Relaxed surfaces of Y2Si2O7 (C2)

Miller indices refer to the conventional cell with roughly a = 26.2 Å, b = 6.5 Å, c = 6.6 Å, beta = 102.7°. A slab's termination, or an adsorbate's site, needn't be the most stable one. Unless it was free, the lattice is the bulk crystal's, which may come from another functional.

A (100) slab (28 O, 8 Si and 8 Y atoms), relaxed in PBEsol:
44
Lattice="6.5492 0 0 0 6.6288 0 0 0 26.4847" pbc="T T F"
O 4.726 0.922 7.892
O 0.408 3.113 8.04
O 3.543 3.506 8.204
O 1.4 5.7 8.173
Y 3.605 5.631 8.607
Y 0.342 1.078 8.718
Si 3.932 2.071 8.783
Si 0.497 4.493 8.827
O 5.705 5.354 9.304
O 2.693 1.169 9.429
O 5.105 2.331 9.975
O 1.004 4.169 10.402
O 3.399 5.223 10.842
O 0.397 0.888 10.989
Si 5.618 1.781 11.439
Si 2.222 4.275 11.515
Y 5.679 5.227 11.64
Y 2.487 0.743 11.827
O 4.661 0.597 11.959
O 2.75 2.872 12.024
O 5.823 3.066 12.389
O 1.521 5.286 12.634
O 4.795 5.124 13.851
O 2.549 0.715 14.096
O 6.025 0.909 14.46
O 1.386 3.183 14.526
Y 5.762 3.038 14.658
Y 2.404 5.183 14.845
Si 2.344 2 15.046
Si 5.496 6.135 14.97
O 3.671 2.893 15.496
O 0.124 5.186 15.642
O 4.278 6.241 16.083
O 1.83 1.45 16.51
O 5.967 2.612 17.056
O 2.43 5.056 17.18
Si 0.657 1.709 17.702
Si 3.772 5.916 17.658
Y 3.617 2.703 17.767
Y 0.33 4.779 17.878
O 0.268 0.275 18.281
O 4.675 4.709 18.311
O 3.682 0.668 18.445
O 1.451 2.859 18.592

A (010) slab (112 O, 32 Si and 32 Y atoms), relaxed in PBEsol with the first 86 atoms held:
176
Lattice="6.6288 0 0 0.9327 24.9283 0 0 0 29.6234" pbc="T T F"
O 5.27 3.883 12.021
O 0.73 11.153 12.019
O 6.832 13.775 12.019
O 2.291 21.045 12.021
Y 5.572 1.482 12.081
O 2.941 8.427 12.15
Y 2.777 10.826 12.127
Y 4.785 14.102 12.127
O 4.621 16.501 12.15
Y 1.989 23.447 12.081
Si 2.018 1.855 12.242
Si 5.875 10.679 12.224
Si 1.686 14.249 12.224
Si 5.543 23.074 12.242
O 5.881 9.127 12.842
O 1.68 15.801 12.842
O 1.136 0.64 12.926
O 6.425 24.289 12.926
O 4.848 11.67 13.048
O 2.714 13.258 13.048
O 0.666 5.151 13.171
O 6.895 19.777 13.171
O 5.149 6.816 13.409
O 2.413 18.112 13.409
O 2.013 2.928 13.506
O 5.548 22 13.506
Si 1.762 4.437 14.104
Si 6.086 8.023 14.067
Si 1.476 16.906 14.067
Si 5.799 20.492 14.104
O 5.507 2.195 14.199
Y 5.339 4.641 14.204
Y 2.222 20.287 14.204
O 2.054 22.733 14.199
O 3.129 5.257 14.319
Y 3.08 7.59 14.274
Y 4.481 17.338 14.274
O 4.432 19.671 14.319
O 2.826 10.063 14.356
O 4.735 14.866 14.356
O 0.946 7.685 14.474
O 6.615 17.244 14.474
O 6.923 10.9 15.011
O 0.639 14.028 15.011
O 3.051 1.311 15.293
O 5.139 8.581 15.296
O 2.422 16.347 15.296
O 4.51 23.618 15.293
Y 1.004 1.638 15.402
O 0.84 4.037 15.424
Y 4.837 10.983 15.356
Y 2.724 13.946 15.356
O 6.721 20.892 15.424
Y 6.558 23.29 15.402
Si 4.534 1.785 15.498
Si 1.763 10.61 15.517
Si 5.799 14.319 15.517
Si 3.027 23.143 15.498
O 4.528 3.337 16.117
O 3.033 21.591 16.117
O 2.644 11.824 16.201
O 4.917 13.104 16.201
O 5.562 0.794 16.323
O 2 24.134 16.323
O 3.115 7.313 16.445
O 4.447 17.616 16.445
O 5.261 5.648 16.683
O 2.301 19.28 16.683
O 1.768 9.536 16.78
O 5.794 15.392 16.78
Si 4.324 4.441 17.342
Si 3.238 20.487 17.342
Si 2.019 8.028 17.379
Si 5.543 16.901 17.379
Y 0.7 4.874 17.548
Y 5.07 7.823 17.479
O 4.903 10.269 17.474
O 2.659 14.659 17.474
Y 2.491 17.105 17.479
Y 6.861 20.055 17.548
O 0.955 2.401 17.631
O 0.651 7.207 17.594
O 6.91 17.721 17.594
O 6.607 22.527 17.631
O 2.834 4.78 17.749
O 4.727 20.149 17.749
O 4.079 1.062 8.169
O 0.21 1.844 8.245
O 3.776 10.537 8.214
O 1.104 11.279 8.242
O 6.457 13.649 8.242
O 3.786 14.391 8.214
O 7.351 23.085 8.245
O 3.482 23.867 8.169
Si 5.373 1.723 8.913
Y 5.61 11.369 8.949
Y 1.952 13.559 8.949
Si 2.189 23.206 8.913
Si 2.395 10.688 9.031
Si 5.166 14.241 9.031
Y 2.021 1.157 9.118
Y 5.54 23.771 9.118
O 4.895 3.162 9.558
O 2.666 21.766 9.558
O 3.507 7.409 9.854
O 4.055 17.519 9.854
O 1.87 9.457 10.003
O 5.692 15.471 10.003
O 5.473 0.572 10.123
O 2.088 24.357 10.123
O 2.622 11.884 10.169
O 4.939 13.044 10.169
O 5.456 5.62 10.263
O 2.105 19.309 10.263
Si 4.483 4.346 10.627
Si 3.078 20.582 10.627
Si 2.269 8.001 10.669
Si 5.292 16.927 10.669
O 2.909 4.592 10.77
O 0.895 7.141 10.837
O 5.129 10.206 10.811
O 2.433 14.723 10.811
O 6.666 17.787 10.837
O 4.652 20.337 10.77
Y 0.784 4.835 11.012
Y 5.219 7.691 11.038
Y 2.342 17.237 11.038
Y 6.778 20.094 11.012
O 0.987 2.444 11.084
O 6.574 22.484 11.084
O 3.405 1.502 11.569
O 4.157 23.427 11.569
O 3.538 1.613 18.283
O 4.024 23.315 18.283
Y 5.632 1.44 18.509
Y 2.772 11.002 18.507
Y 4.79 13.926 18.507
Y 1.929 23.488 18.509
O 5.294 3.891 18.617
O 2.268 21.038 18.617
Si 2.045 1.839 18.789
O 2.738 8.43 18.808
O 0.708 10.945 18.819
O 6.854 13.983 18.819
O 4.824 16.498 18.808
Si 5.516 23.089 18.789
Si 5.781 10.662 18.859
Si 1.78 14.266 18.859
O 1.154 0.555 19.252
O 6.407 24.374 19.252
O 4.829 11.857 19.367
O 2.733 13.071 19.367
O 4.969 6.737 19.496
O 2.592 18.191 19.496
O 5.511 9.223 19.623
O 2.051 15.705 19.623
O 0.92 5.313 19.708
O 6.641 19.615 19.708
O 2.087 2.857 20.066
O 5.475 22.071 20.066
Y 5.309 4.933 20.641
Y 2.206 7.156 20.614
Si 5.338 7.936 20.637
Si 2.223 16.992 20.637
Y 5.355 17.773 20.614
Y 2.253 19.995 20.641
Si 1.608 4.232 20.782
Si 5.954 20.696 20.782
O 2.974 5.055 21.229
O 4.587 19.873 21.229
O 6.764 7.527 21.284
O 0.797 17.401 21.284
O 3.996 7.984 21.526
O 3.566 16.944 21.526
O 0.294 3.979 21.705
O 7.267 20.949 21.705

A (20-1) slab (56 O, 16 Si and 16 Y atoms), relaxed in PBEsol with the first 42 atoms held:
88
Lattice="6.5492 0 0 3.2746 13.0249 0 0 0 29.7025" pbc="T T F"
O 4.956 6.093 11.903
O 3.284 0.585 11.969
Si 2.34 3.581 12.003
O 0.292 0.216 12.312
Y 2.477 7.034 12.27
Si 3.771 10.001 12.329
O 6.843 7.779 12.424
O 2.472 9.326 13.141
O 5.867 4.015 13.383
Y 6.903 9.99 13.41
Si 3.789 0.436 13.458
O 2.747 3.472 13.526
O 4.596 10.651 13.6
O 5.053 1.462 13.775
O 7.748 12.043 13.95
O 7.993 5.978 13.993
Y 5.821 6.234 14.107
Y 3.675 12.96 14.366
Si 5.651 2.833 14.453
O 3.697 6.994 14.484
O 2.629 0.651 14.635
O 5.904 8.526 15.068
O 6.972 2.183 15.219
Si 2.377 6.344 15.25
Y 3.675 9.242 15.336
Y 2.546 2.943 15.596
O 4.718 3.199 15.709
O 7.748 10.159 15.753
O 8.328 7.715 15.928
O 4.596 11.551 16.103
O 6.021 5.704 16.176
Si 7.064 8.74 16.244
O 2.592 5.162 16.32
Y 6.903 12.212 16.292
O 9.021 12.876 16.562
O 3.569 1.397 17.278
Y 5.751 2.143 17.433
O 3.566 8.961 17.391
Si 3.771 12.201 17.374
Si 5.615 5.596 17.699
O 6.558 8.592 17.734
O 1.682 3.084 17.8
O 7.871 7.889 7.661
Y 5.977 8.772 8.227
O 3.743 9.144 8.208
Si 2.347 8.445 8.793
O 5.73 10.869 8.895
O 8.062 9.925 9.124
Y 3.568 11.369 9.139
O 7.877 12.428 9.495
O 1.285 0.371 9.743
O 5.892 7.515 9.834
Si 7.067 11.048 9.87
Y 3.575 1.296 10.126
O 2.529 7.622 10.157
O 5.683 1.882 10.395
Si 0.459 1.076 10.977
O 3.668 3.406 11.015
O 3.415 10.846 11.058
Y 5.874 4.022 11.262
O 1.262 2.481 11.392
Si 5.61 7.512 11.391
O 6.731 10.654 11.376
O 1.49 4.939 11.573
O 4.487 8.577 11.934
O 1.212 0.6 17.769
O 4.765 4.237 18.129
Si 2.335 1.664 18.312
O 4.537 6.696 18.31
O 6.731 11.547 18.327
Y 2.6 5.155 18.441
O 3.415 11.356 18.644
O 6.942 5.77 18.688
Si 3.734 8.1 18.726
O 2.409 7.295 19.307
O 5.804 1.555 19.546
Y 6.85 7.88 19.576
Si 7.067 11.153 19.833
O 2.617 1.662 19.869
O 4.559 8.806 19.96
O 7.877 9.773 20.207
Y 3.568 10.832 20.563
O 8.062 12.276 20.578
O 5.73 11.332 20.808
Si 5.621 0.732 20.909
O 0.468 0.033 21.494
Y 2.702 0.404 21.476
O 4.596 1.288 22.042
